Relaxed surfaces of Sc3MgN (Pm-3m)

Miller indices refer to the conventional cell with roughly a = 4.5 Å. A slab's termination, or an adsorbate's site, needn't be the most stable one. Unless it was free, the lattice is the bulk crystal's, which may come from another functional.

A (310) slab (8 Mg, 8 N and 24 Sc atoms), relaxed in r2SCAN with the first 15 atoms held:
40
Lattice="4.512 0 0 0 14.2682 0 0 0 25.6012" pbc="T T F"
Mg 0 1.427 11.017
Sc 0 8.561 11.017
N 2.256 8.561 11.017
Sc 2.256 6.421 11.73
Sc 2.256 13.555 11.73
Sc 0 4.28 12.444
N 2.256 4.28 12.444
Mg 0 11.415 12.444
Sc 2.256 2.14 13.157
Sc 2.256 9.274 13.157
Sc 0 0 13.871
N 2.256 0 13.871
Mg 0 7.134 13.871
Sc 2.256 4.994 14.584
Sc 2.256 12.128 14.584
Sc 2.256 4.665 7.423
Sc 2.256 12.17 7.591
Sc 0 2.738 8.228
N 2.256 2.813 8.238
Mg 0 10.045 8.226
Sc 2.256 0.747 8.934
Sc 2.256 7.922 9.002
Mg 0 5.719 9.435
N 2.256 12.873 9.544
Sc 0 12.869 9.591
Sc 2.256 3.583 10.324
Sc 2.256 10.709 10.3
Mg 0 2.879 15.274
Sc 0 9.971 15.318
N 2.256 9.979 15.317
Sc 2.256 0.704 16.097
Sc 2.256 7.83 16.123
N 2.256 5.699 16.592
Sc 0 5.722 16.703
Mg 0 12.808 16.727
Sc 2.256 10.748 17.282
Sc 2.256 3.674 17.451
N 2.256 1.683 17.946
Sc 0 1.561 18.108
Mg 0 8.789 18.209
